Relaxed structures from a DFT study of an adlayer of atomic I on N-terminated ε-TaN(10-11)

They can include metastable forms and reference structures, such as a clean host or a free molecule. Learned potentials proposed many of the starting structures, and made any amorphous part.

A slab (I7N48Ta48), relaxed in rev-vdW-DF2 with the first 56 atoms held:
103
Lattice="10.7408 0 0 0 10.4199 0 0 0 25" pbc="T T F"
N 3.712 1.023 6
N 9.083 3.628 6
N 3.712 6.233 6
N 9.083 8.838 6
Ta 5.541 0 6.553
Ta 0.17 2.605 6.553
Ta 5.541 5.21 6.553
Ta 0.17 7.815 6.553
Ta 2.224 0 6.961
N 7.594 0.559 6.961
Ta 7.594 2.605 6.961
N 2.224 3.164 6.961
Ta 2.224 5.21 6.961
N 7.594 5.769 6.961
Ta 7.594 7.815 6.961
N 2.224 8.374 6.961
Ta 9.648 0 7.369
Ta 4.277 2.605 7.369
Ta 9.648 5.21 7.369
Ta 4.277 7.815 7.369
N 0.735 1.023 7.922
N 6.106 3.628 7.922
N 0.735 6.233 7.922
N 6.106 8.838 7.922
N 5.292 1.023 8.447
N 10.662 3.628 8.447
N 5.292 6.233 8.447
N 10.662 8.838 8.447
Ta 7.12 0 9
Ta 1.75 2.605 9
Ta 7.12 5.21 9
Ta 1.75 7.815 9
Ta 3.803 0 9.408
N 9.174 0.559 9.408
Ta 9.174 2.605 9.408
N 3.803 3.164 9.408
Ta 3.803 5.21 9.408
N 9.174 5.769 9.408
Ta 9.174 7.815 9.408
N 3.803 8.374 9.408
Ta 0.486 0 9.816
Ta 5.857 2.605 9.816
Ta 0.486 5.21 9.816
Ta 5.857 7.815 9.816
N 2.315 1.023 10.369
N 7.685 3.628 10.369
N 2.315 6.233 10.369
N 7.685 8.838 10.369
N 6.872 1.023 10.894
N 1.501 3.628 10.894
N 6.872 6.233 10.894
N 1.501 8.838 10.894
Ta 8.7 0 11.447
Ta 3.33 2.605 11.447
Ta 8.7 5.21 11.447
Ta 3.33 7.815 11.447
N 5.379 3.162 11.846
Ta 5.385 5.207 11.845
N 0.016 5.757 11.84
Ta 0.021 7.806 11.831
N 0.018 0.56 11.852
Ta 0.012 2.604 11.853
N 5.386 8.375 11.851
Ta 5.379 10.413 11.858
Ta 2.086 5.206 12.242
Ta 7.438 2.595 12.253
Ta 7.462 7.807 12.253
Ta 2.076 10.414 12.276
N 3.887 1.018 12.803
N 9.254 3.624 12.795
N 3.908 6.241 12.795
N 9.289 8.837 12.771
N 8.411 0.984 13.403
N 3.04 3.607 13.402
N 8.424 6.186 13.363
N 3.081 8.812 13.469
Ta 4.929 2.57 13.898
Ta 10.343 5.166 13.891
Ta 5.033 7.763 13.922
Ta 10.349 10.36 13.898
N 1.57 0.612 14.215
N 6.928 3.168 14.19
N 1.58 5.752 14.177
N 7.051 8.373 14.217
Ta 1.465 2.603 14.286
Ta 6.873 5.176 14.304
Ta 1.509 7.759 14.3
Ta 6.838 10.384 14.323
Ta 8.936 2.702 14.73
Ta 3.58 5.309 14.727
Ta 9.091 7.778 14.689
Ta 3.606 0.064 14.789
N 5.355 1.006 15.088
N 10.698 3.578 15.147
N 5.365 6.131 15.119
N 0.014 8.745 15.094
I 9.006 0.553 16.541
I 3.958 3.385 16.631
I 5.178 8.867 16.639
I 7.713 3.882 17.048
I 2.258 6.681 16.977
I 2.171 0.281 17.252
I 8.617 7.286 17.3

A slab (I7N48Ta48), relaxed in rev-vdW-DF2 with the first 56 atoms held:
103
Lattice="10.7408 0 0 0 10.4199 0 0 0 25" pbc="T T F"
N 3.712 1.023 6
N 9.083 3.628 6
N 3.712 6.233 6
N 9.083 8.838 6
Ta 5.541 0 6.553
Ta 0.17 2.605 6.553
Ta 5.541 5.21 6.553
Ta 0.17 7.815 6.553
Ta 2.224 0 6.961
N 7.594 0.559 6.961
Ta 7.594 2.605 6.961
N 2.224 3.164 6.961
Ta 2.224 5.21 6.961
N 7.594 5.769 6.961
Ta 7.594 7.815 6.961
N 2.224 8.374 6.961
Ta 9.648 0 7.369
Ta 4.277 2.605 7.369
Ta 9.648 5.21 7.369
Ta 4.277 7.815 7.369
N 0.735 1.023 7.922
N 6.106 3.628 7.922
N 0.735 6.233 7.922
N 6.106 8.838 7.922
N 5.292 1.023 8.447
N 10.662 3.628 8.447
N 5.292 6.233 8.447
N 10.662 8.838 8.447
Ta 7.12 0 9
Ta 1.75 2.605 9
Ta 7.12 5.21 9
Ta 1.75 7.815 9
Ta 3.803 0 9.408
N 9.174 0.559 9.408
Ta 9.174 2.605 9.408
N 3.803 3.164 9.408
Ta 3.803 5.21 9.408
N 9.174 5.769 9.408
Ta 9.174 7.815 9.408
N 3.803 8.374 9.408
Ta 0.486 0 9.816
Ta 5.857 2.605 9.816
Ta 0.486 5.21 9.816
Ta 5.857 7.815 9.816
N 2.315 1.023 10.369
N 7.685 3.628 10.369
N 2.315 6.233 10.369
N 7.685 8.838 10.369
N 6.872 1.023 10.894
N 1.501 3.628 10.894
N 6.872 6.233 10.894
N 1.501 8.838 10.894
Ta 8.7 0 11.447
Ta 3.33 2.605 11.447
Ta 8.7 5.21 11.447
Ta 3.33 7.815 11.447
N 0.016 0.547 11.84
Ta 0.021 2.596 11.832
N 5.379 8.372 11.846
Ta 5.385 10.416 11.845
N 5.386 3.166 11.851
Ta 5.379 5.204 11.859
N 0.018 5.77 11.852
Ta 0.012 7.814 11.852
Ta 2.086 10.416 12.242
Ta 7.462 2.597 12.253
Ta 2.076 5.205 12.277
Ta 7.439 7.805 12.252
N 3.908 1.031 12.795
N 9.29 3.627 12.771
N 3.887 6.228 12.804
N 9.253 8.834 12.795
N 8.424 0.976 13.363
N 8.411 6.194 13.404
N 3.041 8.817 13.401
N 3.081 3.602 13.468
Ta 5.032 2.552 13.923
Ta 10.35 5.151 13.898
Ta 4.929 7.779 13.897
Ta 10.342 10.377 13.891
N 1.579 0.541 14.176
N 7.051 3.163 14.217
N 1.57 5.825 14.216
N 6.927 8.377 14.189
Ta 1.51 2.548 14.301
Ta 6.838 5.174 14.323
Ta 1.464 7.815 14.283
Ta 6.873 10.385 14.304
Ta 3.58 0.099 14.727
Ta 9.092 2.567 14.689
Ta 8.936 7.912 14.729
Ta 3.606 5.272 14.79
N 5.364 0.919 15.12
N 0.016 3.536 15.094
N 5.354 6.216 15.088
N 10.698 8.789 15.146
I 9.005 5.766 16.542
I 5.18 3.656 16.637
I 3.944 8.588 16.631
I 2.258 1.468 16.978
I 7.714 9.099 17.044
I 8.615 2.087 17.302
I 2.168 5.47 17.252

A slab (I8N48Ta48), relaxed in rev-vdW-DF2 with the first 56 atoms held:
104
Lattice="10.7408 0 0 0 10.4199 0 0 0 25" pbc="T T F"
N 3.712 1.023 6
N 9.083 3.628 6
N 3.712 6.233 6
N 9.083 8.838 6
Ta 5.541 0 6.553
Ta 0.17 2.605 6.553
Ta 5.541 5.21 6.553
Ta 0.17 7.815 6.553
Ta 2.224 0 6.961
N 7.594 0.559 6.961
Ta 7.594 2.605 6.961
N 2.224 3.164 6.961
Ta 2.224 5.21 6.961
N 7.594 5.769 6.961
Ta 7.594 7.815 6.961
N 2.224 8.374 6.961
Ta 9.648 0 7.369
Ta 4.277 2.605 7.369
Ta 9.648 5.21 7.369
Ta 4.277 7.815 7.369
N 0.735 1.023 7.922
N 6.106 3.628 7.922
N 0.735 6.233 7.922
N 6.106 8.838 7.922
N 5.292 1.023 8.447
N 10.662 3.628 8.447
N 5.292 6.233 8.447
N 10.662 8.838 8.447
Ta 7.12 0 9
Ta 1.75 2.605 9
Ta 7.12 5.21 9
Ta 1.75 7.815 9
Ta 3.803 0 9.408
N 9.174 0.559 9.408
Ta 9.174 2.605 9.408
N 3.803 3.164 9.408
Ta 3.803 5.21 9.408
N 9.174 5.769 9.408
Ta 9.174 7.815 9.408
N 3.803 8.374 9.408
Ta 0.486 0 9.816
Ta 5.857 2.605 9.816
Ta 0.486 5.21 9.816
Ta 5.857 7.815 9.816
N 2.315 1.023 10.369
N 7.685 3.628 10.369
N 2.315 6.233 10.369
N 7.685 8.838 10.369
N 6.872 1.023 10.894
N 1.501 3.628 10.894
N 6.872 6.233 10.894
N 1.501 8.838 10.894
Ta 8.7 0 11.447
Ta 3.33 2.605 11.447
Ta 8.7 5.21 11.447
Ta 3.33 7.815 11.447
N 0.011 0.559 11.841
Ta 0.012 2.604 11.848
N 5.386 3.156 11.837
Ta 5.39 5.204 11.83
Ta 5.38 0.001 11.851
N 0.018 5.771 11.857
Ta 0.01 7.809 11.865
N 5.389 8.377 11.852
Ta 7.455 2.604 12.241
Ta 2.072 10.409 12.246
Ta 2.093 5.2 12.251
Ta 7.447 7.812 12.283
N 3.881 1.021 12.79
N 9.277 3.641 12.8
N 3.918 6.235 12.768
N 9.256 8.832 12.808
N 8.412 1 13.385
N 3.051 3.577 13.369
N 3.04 8.799 13.405
N 8.457 6.204 13.479
Ta 4.973 2.56 13.886
Ta 10.415 5.158 13.929
Ta 4.974 7.764 13.901
Ta 10.309 10.388 13.887
N 1.56 0.558 14.176
N 6.948 3.143 14.179
N 1.681 5.766 14.214
N 6.942 8.441 14.225
Ta 6.831 0.011 14.289
Ta 1.498 2.566 14.317
Ta 6.88 5.158 14.319
Ta 1.472 7.783 14.337
Ta 3.56 0.097 14.729
Ta 8.959 2.672 14.72
Ta 3.711 5.175 14.69
Ta 8.982 7.869 14.799
N 5.317 0.983 15.143
N 10.727 3.517 15.13
N 5.382 6.141 15.086
N 10.721 8.838 15.096
I 9.073 0.702 16.598
I 10.617 6.279 16.638
I 3.685 8.393 16.552
I 7.685 4.065 16.937
I 2.273 1.272 17.019
I 7.53 7.907 17.232
I 3.289 4.648 17.29
I 6.55 1.089 18.793

A slab (I8N48Ta48), relaxed in rev-vdW-DF2 with the first 56 atoms held:
104
Lattice="10.7408 0 0 0 10.4199 0 0 0 25" pbc="T T F"
N 3.712 1.023 6
N 9.083 3.628 6
N 3.712 6.233 6
N 9.083 8.838 6
Ta 5.541 0 6.553
Ta 0.17 2.605 6.553
Ta 5.541 5.21 6.553
Ta 0.17 7.815 6.553
Ta 2.224 0 6.961
N 7.594 0.559 6.961
Ta 7.594 2.605 6.961
N 2.224 3.164 6.961
Ta 2.224 5.21 6.961
N 7.594 5.769 6.961
Ta 7.594 7.815 6.961
N 2.224 8.374 6.961
Ta 9.648 0 7.369
Ta 4.277 2.605 7.369
Ta 9.648 5.21 7.369
Ta 4.277 7.815 7.369
N 0.735 1.023 7.922
N 6.106 3.628 7.922
N 0.735 6.233 7.922
N 6.106 8.838 7.922
N 5.292 1.023 8.447
N 10.662 3.628 8.447
N 5.292 6.233 8.447
N 10.662 8.838 8.447
Ta 7.12 0 9
Ta 1.75 2.605 9
Ta 7.12 5.21 9
Ta 1.75 7.815 9
Ta 3.803 0 9.408
N 9.174 0.559 9.408
Ta 9.174 2.605 9.408
N 3.803 3.164 9.408
Ta 3.803 5.21 9.408
N 9.174 5.769 9.408
Ta 9.174 7.815 9.408
N 3.803 8.374 9.408
Ta 0.486 0 9.816
Ta 5.857 2.605 9.816
Ta 0.486 5.21 9.816
Ta 5.857 7.815 9.816
N 2.315 1.023 10.369
N 7.685 3.628 10.369
N 2.315 6.233 10.369
N 7.685 8.838 10.369
N 6.872 1.023 10.894
N 1.501 3.628 10.894
N 6.872 6.233 10.894
N 1.501 8.838 10.894
Ta 8.7 0 11.447
Ta 3.33 2.605 11.447
Ta 8.7 5.21 11.447
Ta 3.33 7.815 11.447
N 0.011 0.559 11.841
Ta 0.012 2.604 11.847
N 5.385 3.155 11.837
Ta 5.39 5.203 11.83
Ta 5.38 0.001 11.851
N 0.018 5.771 11.857
Ta 0.01 7.809 11.864
N 5.389 8.377 11.852
Ta 7.455 2.604 12.241
Ta 2.072 10.409 12.246
Ta 2.093 5.2 12.251
Ta 7.447 7.812 12.283
N 3.881 1.02 12.791
N 9.277 3.641 12.8
N 3.919 6.234 12.768
N 9.257 8.832 12.807
N 8.412 1.001 13.386
N 3.051 3.578 13.368
N 3.04 8.799 13.406
N 8.457 6.205 13.476
Ta 4.973 2.559 13.886
Ta 10.414 5.158 13.93
Ta 4.974 7.763 13.901
Ta 10.307 10.387 13.888
N 1.558 0.559 14.177
N 6.947 3.143 14.178
N 1.681 5.766 14.214
N 6.942 8.44 14.225
Ta 6.832 0.01 14.29
Ta 1.499 2.566 14.316
Ta 6.88 5.157 14.315
Ta 1.472 7.782 14.336
Ta 3.559 0.097 14.73
Ta 8.958 2.675 14.719
Ta 3.712 5.174 14.69
Ta 8.982 7.869 14.8
N 5.318 0.982 15.143
N 10.727 3.518 15.129
N 5.385 6.138 15.084
N 10.721 8.836 15.096
I 9.091 0.709 16.597
I 10.616 6.279 16.641
I 3.687 8.391 16.551
I 7.689 4.066 16.936
I 2.274 1.271 17.021
I 7.535 7.924 17.24
I 3.293 4.643 17.288
I 6.567 1.214 18.817

A slab (I8N48Ta48), relaxed in rev-vdW-DF2 with the first 56 atoms held:
104
Lattice="10.7408 0 0 0 10.4199 0 0 0 25" pbc="T T F"
N 3.712 1.023 6
N 9.083 3.628 6
N 3.712 6.233 6
N 9.083 8.838 6
Ta 5.541 0 6.553
Ta 0.17 2.605 6.553
Ta 5.541 5.21 6.553
Ta 0.17 7.815 6.553
Ta 2.224 0 6.961
N 7.594 0.559 6.961
Ta 7.594 2.605 6.961
N 2.224 3.164 6.961
Ta 2.224 5.21 6.961
N 7.594 5.769 6.961
Ta 7.594 7.815 6.961
N 2.224 8.374 6.961
Ta 9.648 0 7.369
Ta 4.277 2.605 7.369
Ta 9.648 5.21 7.369
Ta 4.277 7.815 7.369
N 0.735 1.023 7.922
N 6.106 3.628 7.922
N 0.735 6.233 7.922
N 6.106 8.838 7.922
N 5.292 1.023 8.447
N 10.662 3.628 8.447
N 5.292 6.233 8.447
N 10.662 8.838 8.447
Ta 7.12 0 9
Ta 1.75 2.605 9
Ta 7.12 5.21 9
Ta 1.75 7.815 9
Ta 3.803 0 9.408
N 9.174 0.559 9.408
Ta 9.174 2.605 9.408
N 3.803 3.164 9.408
Ta 3.803 5.21 9.408
N 9.174 5.769 9.408
Ta 9.174 7.815 9.408
N 3.803 8.374 9.408
Ta 0.486 0 9.816
Ta 5.857 2.605 9.816
Ta 0.486 5.21 9.816
Ta 5.857 7.815 9.816
N 2.315 1.023 10.369
N 7.685 3.628 10.369
N 2.315 6.233 10.369
N 7.685 8.838 10.369
N 6.872 1.023 10.894
N 1.501 3.628 10.894
N 6.872 6.233 10.894
N 1.501 8.838 10.894
Ta 8.7 0 11.447
Ta 3.33 2.605 11.447
Ta 8.7 5.21 11.447
Ta 3.33 7.815 11.447
N 5.389 3.166 11.85
N 0.007 5.768 11.843
Ta 0.011 7.813 11.841
N 5.386 8.363 11.844
Ta 5.391 10.413 11.834
N 0.018 0.562 11.852
Ta 0.009 2.6 11.86
Ta 5.382 5.21 11.855
Ta 7.457 7.811 12.241
Ta 7.448 2.598 12.274
Ta 2.066 5.202 12.25
Ta 2.093 10.411 12.257
N 3.919 1.023 12.773
N 9.258 3.624 12.802
N 3.882 6.233 12.796
N 9.276 8.847 12.792
N 3.039 3.589 13.395
N 8.412 6.214 13.403
N 3.06 8.79 13.382
N 8.451 0.999 13.467
Ta 4.978 2.553 13.897
Ta 10.302 5.175 13.898
Ta 4.981 7.778 13.894
Ta 10.399 10.374 13.922
N 1.681 0.558 14.217
N 6.941 3.218 14.212
N 1.556 5.767 14.191
N 6.947 8.363 14.174
Ta 1.466 2.571 14.331
Ta 6.839 5.208 14.287
Ta 1.487 7.785 14.3
Ta 6.878 10.373 14.308
Ta 3.57 5.29 14.713
Ta 8.936 7.915 14.728
Ta 3.718 10.396 14.703
Ta 8.976 2.669 14.792
N 5.383 0.942 15.099
N 10.723 3.615 15.089
N 5.335 6.187 15.139
N 10.731 8.733 15.112
I 3.62 3.19 16.532
I 10.557 1.061 16.617
I 9.355 5.991 16.622
I 2.422 6.603 16.952
I 7.636 9.286 16.973
I 7.553 2.887 17.243
I 3.259 9.986 17.342
I 1.248 4.187 18.97

A slab (I8N48Ta48), relaxed in rev-vdW-DF2 with the first 56 atoms held:
104
Lattice="10.7408 0 0 0 10.4199 0 0 0 25" pbc="T T F"
N 3.712 1.023 6
N 9.083 3.628 6
N 3.712 6.233 6
N 9.083 8.838 6
Ta 5.541 0 6.553
Ta 0.17 2.605 6.553
Ta 5.541 5.21 6.553
Ta 0.17 7.815 6.553
Ta 2.224 0 6.961
N 7.594 0.559 6.961
Ta 7.594 2.605 6.961
N 2.224 3.164 6.961
Ta 2.224 5.21 6.961
N 7.594 5.769 6.961
Ta 7.594 7.815 6.961
N 2.224 8.374 6.961
Ta 9.648 0 7.369
Ta 4.277 2.605 7.369
Ta 9.648 5.21 7.369
Ta 4.277 7.815 7.369
N 0.735 1.023 7.922
N 6.106 3.628 7.922
N 0.735 6.233 7.922
N 6.106 8.838 7.922
N 5.292 1.023 8.447
N 10.662 3.628 8.447
N 5.292 6.233 8.447
N 10.662 8.838 8.447
Ta 7.12 0 9
Ta 1.75 2.605 9
Ta 7.12 5.21 9
Ta 1.75 7.815 9
Ta 3.803 0 9.408
N 9.174 0.559 9.408
Ta 9.174 2.605 9.408
N 3.803 3.164 9.408
Ta 3.803 5.21 9.408
N 9.174 5.769 9.408
Ta 9.174 7.815 9.408
N 3.803 8.374 9.408
Ta 0.486 0 9.816
Ta 5.857 2.605 9.816
Ta 0.486 5.21 9.816
Ta 5.857 7.815 9.816
N 2.315 1.023 10.369
N 7.685 3.628 10.369
N 2.315 6.233 10.369
N 7.685 8.838 10.369
N 6.872 1.023 10.894
N 1.501 3.628 10.894
N 6.872 6.233 10.894
N 1.501 8.838 10.894
Ta 8.7 0 11.447
Ta 3.33 2.605 11.447
Ta 8.7 5.21 11.447
Ta 3.33 7.815 11.447
N 0.011 0.559 11.841
Ta 0.012 2.604 11.847
N 5.385 3.155 11.837
Ta 5.39 5.203 11.83
Ta 5.38 0.001 11.852
N 0.018 5.771 11.857
Ta 0.01 7.809 11.864
N 5.389 8.377 11.852
Ta 7.455 2.604 12.241
Ta 2.072 10.409 12.247
Ta 2.093 5.2 12.251
Ta 7.447 7.812 12.283
N 3.881 1.02 12.791
N 9.277 3.641 12.8
N 3.919 6.234 12.768
N 9.257 8.832 12.807
N 8.412 1.001 13.386
N 3.051 3.578 13.368
N 3.04 8.799 13.406
N 8.457 6.205 13.476
Ta 4.973 2.559 13.886
Ta 10.414 5.158 13.93
Ta 4.974 7.763 13.901
Ta 10.307 10.387 13.889
N 1.558 0.559 14.177
N 6.947 3.143 14.178
N 1.681 5.766 14.214
N 6.942 8.44 14.225
Ta 6.832 0.009 14.29
Ta 1.499 2.566 14.316
Ta 6.88 5.157 14.315
Ta 1.472 7.782 14.336
Ta 3.56 0.097 14.73
Ta 8.958 2.676 14.719
Ta 3.712 5.174 14.69
Ta 8.982 7.87 14.8
N 5.319 0.982 15.143
N 10.728 3.518 15.129
N 5.385 6.138 15.084
N 10.722 8.835 15.096
I 9.096 0.711 16.597
I 10.616 6.279 16.641
I 3.687 8.392 16.551
I 7.69 4.067 16.936
I 2.276 1.274 17.021
I 7.537 7.928 17.241
I 3.295 4.644 17.289
I 6.568 1.235 18.819
